Relaxed surfaces of Zr4Pd2N (Fd-3m)

Miller indices refer to the conventional cell with roughly a = 12.5 Å. A slab's termination, or an adsorbate's site, needn't be the most stable one. Unless it was free, the lattice is the bulk crystal's, which may come from another functional.

A (111) slab (8 N, 16 Pd and 32 Zr atoms), relaxed in r2SCAN with the first 21 atoms held:
56
Lattice="8.8294 0 0 -4.4147 7.6465 0 0 0 27.7682" pbc="T T F"
Zr 5.025 0.352 12.253
Zr 8.219 0.352 12.253
Zr 6.622 3.119 12.253
N 0 2.549 12.656
N 4.415 2.549 12.656
Zr -2.207 6.372 12.656
N 2.207 6.372 12.656
Zr 2.207 1.979 13.059
Zr 0.61 4.745 13.059
Zr 3.805 4.745 13.059
Pd -2.207 4.532 14.709
Pd -3.8 7.292 14.709
Pd -0.614 7.292 14.709
Zr -0.61 2.197 14.861
Zr 5.025 2.197 14.861
Zr 2.207 7.077 14.861
Pd 2.207 3.823 15.211
Zr 2.207 1.274 16.261
N 6.622 1.274 16.261
Zr 0 5.098 16.261
Zr 4.415 5.098 16.261
Pd -0.622 2.19 7.589
Pd 5.037 2.19 7.589
Pd 2.207 7.09 7.589
Zr 2.207 2.037 7.719
Zr 0.66 4.716 7.719
Zr 3.754 4.716 7.719
Pd -2.207 6.372 8.225
Zr 4.437 0.013 9.043
Zr 8.808 0.013 9.043
Zr 6.622 3.798 9.043
N 2.207 3.823 9.065
Pd 6.622 1.274 10.161
Zr 0.61 2.901 10.462
Zr 3.805 2.901 10.462
Zr 2.207 5.668 10.462
Pd 2.207 0.542 10.568
Pd -0.634 5.464 10.568
Pd 5.049 5.464 10.568
Pd -2.207 6.372 17.365
Zr 5.005 0.341 17.599
Zr 8.239 0.341 17.599
Zr 6.622 3.142 17.599
Pd 0.688 2.946 17.854
Pd 3.726 2.946 17.854
Pd 2.207 5.577 17.854
Zr 2.207 0.558 19.507
Zr -0.62 5.456 19.507
Zr 5.035 5.456 19.507
N 4.418 0.002 19.85
N 8.826 0.002 19.85
N 6.622 3.82 19.85
Zr 2.207 3.823 20.037
Zr -0.627 2.187 20.145
Zr 5.042 2.187 20.145
Zr 2.207 7.096 20.145

A (111) slab (8 N, 16 Pd and 32 Zr atoms), relaxed in r2SCAN with the first 21 atoms held:
56
Lattice="8.8294 0 0 -4.4147 7.6465 0 0 0 28.3683" pbc="T T F"
Zr 2.207 1.979 11.508
Zr 0.61 4.745 11.508
Zr 3.805 4.745 11.508
Pd -2.207 4.532 13.158
Pd -3.8 7.292 13.158
Pd -0.614 7.292 13.158
Zr -0.61 2.197 13.31
Zr 5.025 2.197 13.31
Zr 2.207 7.077 13.31
Pd 2.207 3.823 13.659
Zr 2.207 1.274 14.709
N 6.622 1.274 14.709
Zr 0 5.098 14.709
Zr 4.415 5.098 14.709
Pd -2.207 6.372 15.759
Zr 5.025 0.352 16.109
Zr 8.219 0.352 16.109
Zr 6.622 3.119 16.109
Pd 0.614 2.903 16.261
Pd 3.8 2.903 16.261
Pd 2.207 5.663 16.261
Zr -2.207 3.85 7.626
Zr -4.391 7.633 7.626
Zr -0.023 7.633 7.626
N 2.207 3.823 8.012
Pd 6.622 1.274 8.3
Zr 0.609 2.901 8.899
Zr 3.805 2.901 8.899
Zr 2.207 5.668 8.899
Pd 2.207 0.524 9.06
Pd -0.65 5.473 9.06
Pd 5.065 5.473 9.06
Zr 5.043 0.363 10.665
Zr 8.201 0.363 10.665
Zr 6.622 3.098 10.665
N -0.006 2.545 11.099
N 4.421 2.545 11.099
Zr -2.207 6.372 11.144
N 2.207 6.379 11.099
Zr 2.207 0.574 17.873
Zr -0.607 5.448 17.873
Zr 5.021 5.448 17.873
N 0 0 18.31
N 4.415 0 18.31
N -2.207 3.823 18.31
Zr 2.207 3.823 18.301
Zr -0.595 2.205 18.736
Zr 5.01 2.205 18.736
Zr 2.207 7.06 18.736
Pd 2.207 1.965 20.24
Pd 0.598 4.752 20.24
Pd 3.817 4.752 20.24
Zr -2.207 4.404 20.393
Zr -3.911 7.356 20.393
Zr -0.503 7.356 20.393
Pd 6.622 1.274 20.768

A (110) slab (12 N, 24 Pd and 48 Zr atoms), relaxed in r2SCAN with the first 28 atoms held:
84
Lattice="8.8294 0 0 0 12.4866 0 0 0 26.6509" pbc="T T F"
N 0 0 11.915
N 4.415 0 11.915
Zr 2.207 0.698 11.915
Pd 0.614 3.556 11.915
Pd 3.8 3.556 11.915
Zr 6.622 3.82 11.915
Zr 0 6.243 11.915
Zr 4.415 6.243 11.915
Zr 2.207 8.667 11.915
Pd 5.029 8.931 11.915
Pd 8.215 8.931 11.915
Zr 6.622 11.789 11.915
Zr 5.025 1.561 13.512
Zr 8.219 1.561 13.512
Pd 2.207 5.809 13.508
Pd 6.622 6.678 13.508
Zr 0.61 10.926 13.512
Zr 3.805 10.926 13.512
Zr 2.207 3.122 14.122
N 6.622 3.122 14.122
N 2.207 9.365 14.122
Zr 6.622 9.365 14.122
Pd 2.207 0.434 14.736
Zr 5.025 4.682 14.732
Zr 8.219 4.682 14.732
Zr 0.61 7.804 14.732
Zr 3.805 7.804 14.732
Pd 6.622 12.052 14.736
Zr 0 0 7.569
Zr 4.415 0 7.569
Pd 0.57 2.68 7.585
Pd 3.845 2.68 7.585
Zr 2.207 5.568 7.585
Zr 6.622 6.919 7.585
Pd 4.984 9.806 7.585
Pd 8.26 9.806 7.585
Zr 6.622 2.502 7.66
Zr 2.207 9.985 7.66
N 0 6.243 7.763
N 4.415 6.243 7.763
Pd 2.207 0.379 9.011
Pd 6.622 12.108 9.011
Zr 5.004 4.689 9.086
Zr 8.24 4.689 9.086
Zr 0.589 7.798 9.086
Zr 3.826 7.798 9.086
Zr 2.207 3.089 9.679
N 6.622 3.085 9.716
N 2.207 9.402 9.716
Zr 6.622 9.397 9.679
Zr 5.01 1.532 10.316
Zr 8.234 1.532 10.316
Zr 0.596 10.955 10.316
Zr 3.819 10.955 10.316
Pd 2.207 5.746 10.411
Pd 6.622 6.74 10.411
Zr 6.622 2.424 16.274
Pd 0.724 2.685 16.346
Pd 3.69 2.685 16.346
Zr 2.207 5.532 16.337
N 0 6.243 16.339
N 4.415 6.243 16.339
Zr 6.622 6.954 16.337
Pd 5.139 9.802 16.346
Pd 8.105 9.802 16.346
Zr 2.207 10.062 16.274
Zr 0 0 16.372
Zr 4.415 0 16.372
Zr 5.036 4.705 17.938
Zr 8.208 4.705 17.938
Zr 0.621 7.781 17.938
Zr 3.794 7.781 17.938
Pd 2.207 0.429 18.184
Pd 6.622 12.058 18.184
N 6.622 3.149 18.482
N 2.207 9.337 18.482
Zr 2.207 3.097 18.64
Zr 6.622 9.389 18.64
Zr 5.041 1.698 18.919
Zr 8.203 1.698 18.919
Zr 0.626 10.789 18.919
Zr 3.788 10.789 18.919
Pd 2.207 5.688 19.075
Pd 6.622 6.799 19.075

A (100) slab (8 N, 16 Pd and 32 Zr atoms), relaxed in r2SCAN with the first 21 atoms held:
56
Lattice="8.8294 0 0 0 8.8294 0 0 0 26.6237" pbc="T T F"
N 2.207 2.207 11.32
Zr 6.622 2.207 11.32
N 2.207 6.622 11.32
Zr 6.622 6.622 11.32
Pd 5.029 0 11.754
Pd 8.215 0 11.754
Zr 2.207 0 12.017
Zr 0.61 2.818 12.88
Zr 3.805 2.818 12.88
Zr 0.61 6.012 12.88
Zr 3.805 6.012 12.88
Zr 6.622 4.415 13.743
Pd 6.622 1.593 14.007
Pd 6.622 7.236 14.007
Zr 0 0 14.441
Zr 4.415 0 14.441
N 0 4.415 14.441
N 4.415 4.415 14.441
Pd 2.207 1.593 14.876
Pd 2.207 7.236 14.876
Zr 2.207 4.415 15.139
Zr 2.207 0 7.688
Pd 2.207 2.965 7.948
Pd 2.207 5.864 7.948
Zr 4.536 4.415 8.102
Zr 8.709 4.415 8.102
N 0.152 0 8.444
N 4.263 0 8.444
Zr 6.622 0 8.686
Pd 6.622 2.878 8.781
Pd 6.622 5.951 8.781
Zr 0.57 1.629 9.75
Zr 3.845 1.629 9.75
Zr 0.57 7.201 9.75
Zr 3.845 7.201 9.75
Zr 2.207 4.415 10.578
Pd 4.968 4.415 10.799
Pd 8.276 4.415 10.799
Zr 5.014 2.826 15.972
Zr 8.231 2.826 15.972
Zr 5.014 6.004 15.972
Zr 8.231 6.004 15.972
Zr 6.622 0 16.753
Pd 0.639 0 17.209
Pd 3.776 0 17.209
N 6.622 2.209 17.434
N 6.622 6.621 17.434
Zr 2.207 2.264 17.599
Zr 2.207 6.565 17.599
Pd 0.556 4.415 18.076
Pd 3.859 4.415 18.076
Zr 6.622 4.415 18.14
Zr 5.162 1.732 18.963
Zr 8.082 1.732 18.963
Zr 5.162 7.098 18.963
Zr 8.082 7.098 18.963

A (331) slab (16 N, 32 Pd and 64 Zr atoms), relaxed in r2SCAN with the first 43 atoms held:
112
Lattice="8.8294 0 0 4.4147 19.2432 0 0 0 26.4007" pbc="T T F"
Zr 5.025 2.166 11.099
Zr 8.219 2.166 11.099
Zr 5.025 15.052 11.343
Zr 8.219 15.052 11.343
Zr 4.415 7.09 11.579
Zr 8.829 7.09 11.579
N 6.622 16.711 11.579
Zr 11.037 16.711 11.579
Zr 5.025 18.37 11.815
Zr 8.219 18.37 11.815
Zr 6.622 4.73 12.135
Zr 3.805 12.014 12.059
Zr 9.44 12.014 12.059
Pd 3.8 4.474 12.195
Pd 9.444 4.474 12.195
Pd 11.037 14.236 12.793
Zr 2.207 1.692 12.851
N 4.415 1.013 13.011
N 8.829 1.013 13.011
Pd 6.622 7.878 13.03
Zr 6.622 10.634 13.011
N 11.037 10.634 13.011
Pd 6.622 13.391 12.993
Zr 6.622 0.334 13.171
Pd 2.207 7.032 13.229
Pd 9.444 16.795 13.827
Pd 12.63 16.795 13.827
Zr 6.622 16.538 13.888
Zr 3.805 9.255 13.963
Zr 9.44 9.255 13.963
Zr 5.025 2.898 14.208
Zr 8.219 2.898 14.208
Zr 2.207 4.558 14.444
N 6.622 4.558 14.444
Zr 4.415 14.179 14.444
Zr 8.829 14.179 14.444
Zr 5.025 6.217 14.679
Zr 8.219 6.217 14.679
Zr 5.025 19.103 14.924
Zr 8.219 19.103 14.924
Zr 11.037 11.82 15
Pd 5.029 11.564 15.06
Pd 8.215 11.564 15.06
Pd 6.622 12.257 7.609
Zr 6.622 2.504 8.275
Zr 4.965 14.308 8.322
Zr 8.279 14.308 8.322
Pd 3.925 2.571 8.362
Pd 9.319 2.571 8.362
Zr 6.622 9.729 8.536
Zr 3.809 8.255 8.69
Zr 9.435 8.255 8.69
N 11.037 9.735 8.728
Zr 8.869 19.172 8.757
Zr 13.204 19.172 8.757
Zr 3.794 11.364 8.946
Zr 9.45 11.364 8.946
Zr 5.066 4.963 9.319
Zr 8.178 4.963 9.319
Pd 9.454 16.549 9.341
Pd 12.62 16.549 9.341
Zr 6.622 16.883 9.363
Pd 6.622 7.304 9.744
Pd 2.207 6.387 9.876
Zr 11.037 13.88 9.941
Pd 2.207 0.776 10.04
Zr 2.207 3.67 10.14
N 6.622 3.573 10.192
N 4.437 13.185 10.162
N 8.807 13.185 10.162
Zr 6.622 12.47 10.342
Pd 11.037 19.184 10.297
Pd 5.161 9.703 10.911
Pd 8.083 9.703 10.911
Zr 2.207 9.496 11.072
Pd 2.207 2.066 15.627
Zr 6.622 8.822 15.701
Pd 6.622 1.252 15.806
Zr 11.037 17.677 15.846
N 4.406 8.115 15.869
N 8.839 8.115 15.869
Pd 11.037 14.904 15.869
N 6.622 17.749 15.909
Zr 2.207 7.417 16.047
Pd 6.622 13.971 15.987
Pd 3.795 4.562 16.707
Pd 9.449 4.562 16.707
Zr 6.622 4.425 16.757
Zr 5.002 16.322 16.861
Zr 8.242 16.322 16.861
Zr 3.778 9.951 17.115
Zr 9.466 9.951 17.115
Zr 4.535 1.907 17.32
Zr 8.709 1.907 17.32
N 11.037 11.534 17.302
Zr 6.622 11.641 17.423
Zr 3.808 13.199 17.529
Zr 9.436 13.199 17.529
Zr 6.622 18.918 17.736
Zr 5.015 6.978 17.753
Zr 8.229 6.978 17.753
Pd 9.522 18.532 17.86
Pd 12.552 18.532 17.86
Pd 2.207 2.657 18.302
N 6.622 5.86 18.28
Pd 6.622 9.237 18.423
N 4.359 15 18.509
N 8.885 15 18.509
Zr 11.037 15.729 18.494
Zr 2.207 5.324 18.665
Pd 2.207 7.908 18.675
Zr 6.622 14.518 18.684

A (311) slab (12 N, 24 Pd and 48 Zr atoms), relaxed in r2SCAN with the first 28 atoms held:
84
Lattice="8.8294 0 0 -4.4147 14.6419 0 0 0 25.5089" pbc="T T F"
Zr 0.61 3.214 11.341
Zr 3.805 3.214 11.341
Pd -2.207 13.016 11.265
Zr 0 0 11.551
Zr 4.415 0 11.551
Zr -2.207 7.321 11.551
N 2.207 7.321 11.551
Pd 6.622 1.626 11.838
Zr 0.61 11.428 11.762
Zr 3.805 11.428 11.762
Pd 2.207 1.256 12.623
Zr 0.61 6.103 12.703
Zr 3.805 6.103 12.703
Zr 6.622 4.291 12.802
Pd -0.614 9.132 12.885
Pd 5.029 9.132 12.885
Zr 2.207 9.02 13.124
N 0 3.993 13.434
N 4.415 3.993 13.434
Zr -2.207 11.314 13.434
N 2.207 11.314 13.434
Zr 2.207 13.608 13.744
Pd -3.8 13.496 13.982
Pd -0.614 13.496 13.982
Zr 2.207 3.696 14.065
Zr 5.025 1.883 14.165
Zr 8.219 1.883 14.165
Pd 6.622 6.731 14.244
Pd 6.622 5.232 7.844
Zr -0.37 9.82 7.765
Zr 4.785 9.82 7.765
Zr 2.207 14.009 7.826
Zr 0.15 6.664 7.861
Zr 4.264 6.664 7.861
Pd 2.207 8.412 8.01
Zr 0.625 3.441 8.163
Zr 3.79 3.441 8.163
N -2.207 13.794 8.195
Pd -2.207 7.972 8.66
Zr -3.819 12.758 8.876
Zr -0.595 12.758 8.876
Pd 5.007 1.076 9.111
Pd 8.237 1.076 9.111
Zr 2.207 11.011 9.091
Zr 2.207 0.937 9.196
Zr 6.622 3.259 9.61
N 2.207 3.36 9.682
N 0.001 10.62 9.694
N 4.413 10.62 9.694
Zr 2.207 5.634 10.007
Pd -0.662 5.526 10.207
Pd 5.076 5.526 10.207
Zr -2.207 10.333 10.307
Zr 0.631 8.524 10.424
Zr 3.784 8.524 10.424
Pd 2.207 13.494 10.407
Zr 0.608 11.202 15.025
Zr 3.807 11.202 15.025
Pd 2.207 6.347 15.069
Zr 2.207 0.673 15.243
Zr -0.039 8 15.29
Zr 4.453 8 15.29
N 6.622 0.702 15.384
Zr -0.54 4.766 15.513
Zr 4.954 4.766 15.513
Pd -2.207 9.671 15.849
Zr 0.555 14.171 16.501
Zr 3.859 14.171 16.501
Pd 0.697 2.507 16.598
Pd 3.718 2.507 16.598
Pd 2.207 9.235 16.599
Zr -2.207 12.341 16.677
Zr 6.622 2.469 16.832
N 6.622 4.62 16.948
N -0.013 12.025 17.171
N 4.428 12.025 17.171
Zr 2.207 4.782 17.255
Zr 6.622 6.604 17.447
Pd 0.603 7.022 17.591
Pd 3.811 7.022 17.591
Zr 2.207 11.94 17.575
Pd 2.207 0.257 17.723
Zr -0.285 9.973 17.718
Zr 4.7 9.973 17.718

A (211) slab (16 N, 32 Pd and 64 Zr atoms), relaxed in r2SCAN with the first 50 atoms held:
112
Lattice="8.8294 0 0 0 21.6275 0 0 0 25.1953" pbc="T T F"
Zr 6.622 4.008 10.753
Pd 6.622 12.867 10.758
Zr 6.622 20.228 10.753
Zr 0.61 5.81 10.971
Zr 3.805 5.81 10.971
Zr 0.61 11.217 10.971
Zr 3.805 11.217 10.971
Pd 0.614 20.076 10.969
Pd 3.8 20.076 10.969
N 0 3.605 11.323
N 4.415 3.605 11.323
Zr 0 14.418 11.323
Zr 4.415 14.418 11.323
Zr 5.025 1.399 11.676
Zr 8.219 1.399 11.676
Pd 5.029 8.761 11.678
Pd 8.215 8.761 11.678
Zr 5.025 17.62 11.676
Zr 8.219 17.62 11.676
Zr 2.207 3.202 11.893
Zr 2.207 8.609 11.893
Pd 2.207 15.97 11.888
Zr 2.207 0 12.598
N 6.622 0 12.598
Pd 6.622 6.159 12.598
N 2.207 10.814 12.598
Zr 6.622 10.814 12.598
Pd 6.622 15.468 12.598
Pd 2.207 5.658 13.307
Zr 2.207 13.019 13.302
Zr 2.207 18.426 13.302
Zr 5.025 4.008 13.52
Zr 8.219 4.008 13.52
Pd 5.029 12.867 13.517
Pd 8.215 12.867 13.517
Zr 5.025 20.228 13.52
Zr 8.219 20.228 13.52
Zr 0 7.209 13.872
Zr 4.415 7.209 13.872
N 0 18.023 13.872
N 4.415 18.023 13.872
Pd 0.614 1.552 14.227
Pd 3.8 1.552 14.227
Zr 0.61 10.411 14.224
Zr 3.805 10.411 14.224
Zr 0.61 15.818 14.224
Zr 3.805 15.818 14.224
Zr 6.622 1.399 14.442
Pd 6.622 8.761 14.437
Zr 6.622 17.62 14.442
Zr 2.207 14.32 7.634
Pd 6.622 20.465 7.803
N 2.207 3.849 7.977
Zr 2.207 5.84 8.303
Zr 2.207 11.201 8.262
Zr 4.947 12.856 8.477
Zr 8.297 12.856 8.477
Zr 5.027 18.347 8.53
Zr 8.217 18.347 8.53
Pd 5.147 5.732 8.576
Pd 8.097 5.732 8.576
Pd 2.207 20.055 8.614
Zr 0.028 0.002 8.809
Zr 4.386 0.002 8.809
N 0.002 10.761 8.754
N 4.412 10.761 8.754
Pd 0.492 15.824 9.017
Pd 3.923 15.824 9.017
Zr 0.589 3.256 9.13
Zr 3.826 3.256 9.13
Zr 0.607 8.639 9.123
Zr 3.808 8.639 9.123
Zr 6.622 10.356 9.251
Pd 6.622 1.525 9.374
Zr 6.622 15.81 9.391
Pd 2.207 1.075 10.037
Zr 6.622 7.344 10.003
Zr 2.207 17.831 10.008
N 2.207 7.241 10.051
Pd 2.207 13.446 10.075
N 6.622 18.018 10.062
N 6.622 3.604 15.145
Zr 2.207 3.722 15.11
N 2.207 14.438 15.149
Zr 6.622 14.372 15.295
Pd 2.207 20.54 15.255
Pd 2.207 8.156 15.449
Zr 6.622 11.259 15.936
Pd 0.6 5.75 16.027
Pd 3.814 5.75 16.027
Zr 6.622 5.912 16.022
Zr 0.556 18.413 16.002
Zr 3.859 18.413 16.002
Pd 6.622 20.075 15.959
Zr 0.609 13.057 16.074
Zr 3.806 13.057 16.074
Zr 4.421 21.61 16.426
Zr 8.823 21.61 16.426
N 0.008 10.883 16.45
N 4.407 10.883 16.45
Pd 2.207 1.589 16.613
Zr 5.025 3.248 16.643
Zr 8.219 3.248 16.643
Zr 4.989 8.69 16.705
Zr 8.255 8.69 16.705
Pd 4.963 15.998 16.712
Pd 8.281 15.998 16.712
Zr 2.207 10.563 16.805
Zr 2.207 15.748 16.944
N 6.622 7.581 17.27
Pd 6.622 1.189 17.457
Zr 6.622 17.983 17.568

A (210) slab (16 N, 32 Pd and 64 Zr atoms), relaxed in r2SCAN with the first 42 atoms held:
112
Lattice="12.4866 0 0 -6.2433 13.9605 0 0 0 26.0531" pbc="T T F"
Zr 0 0 10.99
N 6.243 0 10.99
N -3.122 6.98 10.99
Zr 3.122 6.98 10.99
Zr -1.561 8.688 11.064
Pd -3.556 13.378 11.184
Zr 4.682 4.114 11.302
Pd 5.809 7.174 11.573
Zr -0.698 11.866 11.688
Zr 3.82 11.866 11.688
Pd -0.434 2.598 11.803
Zr -1.561 5.658 12.074
Pd -3.556 10.355 12.192
Zr 4.682 1.084 12.312
N 3.122 2.792 12.386
Zr 9.365 2.792 12.386
N 0 9.772 12.386
Zr 6.243 9.772 12.386
Zr 1.561 4.5 12.46
Pd 3.556 9.19 12.58
Zr 1.561 13.887 12.698
Pd 6.678 2.986 12.969
Zr 0.698 7.678 13.084
Zr 8.667 7.678 13.084
Pd 6.678 12.37 13.2
Zr 1.561 1.47 13.47
Pd 3.556 6.167 13.588
Zr 1.561 10.856 13.708
N 0 5.584 13.782
Zr 6.243 5.584 13.782
Zr -3.122 12.564 13.782
N 3.122 12.564 13.782
Zr 10.926 0.312 13.856
Pd 8.931 5.002 13.976
Zr -1.561 9.699 14.094
Pd -0.434 12.759 14.365
Zr -0.698 3.49 14.48
Zr 3.82 3.49 14.48
Pd 5.809 8.182 14.596
Zr 4.682 11.242 14.866
Pd 8.931 1.979 14.984
Zr -1.561 6.668 15.104
Zr 6.985 10.015 7.626
Pd 6.809 1.419 7.688
Zr 2.438 10.611 7.737
Zr 7.535 4.122 8.029
Zr 9.377 1.26 8.134
Zr 1.628 0.027 8.226
Pd -2.742 8.927 8.161
Zr -0.05 8.406 8.293
N 3.223 1.324 8.401
Zr 4.547 3.033 8.383
N 6.186 8.372 8.441
Pd 2.601 7.914 8.481
Zr 4.696 12.442 8.661
Zr 5.529 6.338 8.816
Pd -0.58 1.531 8.96
Pd -0.358 10.986 8.997
Zr -2.464 6.302 9.056
Zr 4.74 0.03 9.282
Pd 2.729 4.908 9.369
Zr -0.011 4.211 9.534
Zr -3.088 11.25 9.488
Pd 9.769 3.536 9.585
N 6.168 4.165 9.617
Zr 4.62 9.394 9.558
N 3.1 11.166 9.663
Zr 1.559 12.891 9.677
Zr 7.808 8.278 9.973
Pd 6.733 11.346 10.076
Zr 6.937 2.057 10.313
Zr 2.387 2.134 10.354
Pd 0.427 6.748 10.357
Zr 1.531 9.828 10.701
Pd 9.753 0.643 10.751
Zr 7.758 5.249 10.942
Zr 3.092 8.385 15.131
N 0.004 1.432 15.166
Zr 6.261 1.48 15.19
N -3.13 8.393 15.166
Zr 7.746 10.092 15.23
Pd 3.512 0.781 15.374
Zr 1.561 5.513 15.543
Pd 0.352 8.619 15.804
Zr 2.387 13.24 15.802
Zr -5.539 13.334 15.833
Pd 6.595 4.071 16.136
Zr 7.734 7.042 16.386
N 6.189 11.258 16.537
Pd -2.697 11.809 16.541
Zr 1.513 2.537 16.561
N 3.104 4.106 16.551
Zr 9.257 4.059 16.615
Zr 0.012 11.173 16.642
Zr 4.603 5.988 16.721
Pd 2.736 10.508 16.783
Zr 10.971 1.391 16.877
Pd -0.589 4.389 17.088
Zr -2.461 9.072 17.09
Pd -0.562 13.841 17.185
Zr 5.447 9.139 17.347
Zr 4.558 2.881 17.455
N 6.037 7.216 17.529
Pd 2.58 7.796 17.593
N 9.472 0.082 17.759
Zr 4.573 12.359 17.773
Pd -2.53 6.47 17.906
Zr 0.083 6.983 17.856
Zr 3.118 0.145 17.958
Zr 7.874 1.321 17.954
Zr -4.936 11.3 18.135
Pd 0.571 0.085 18.466
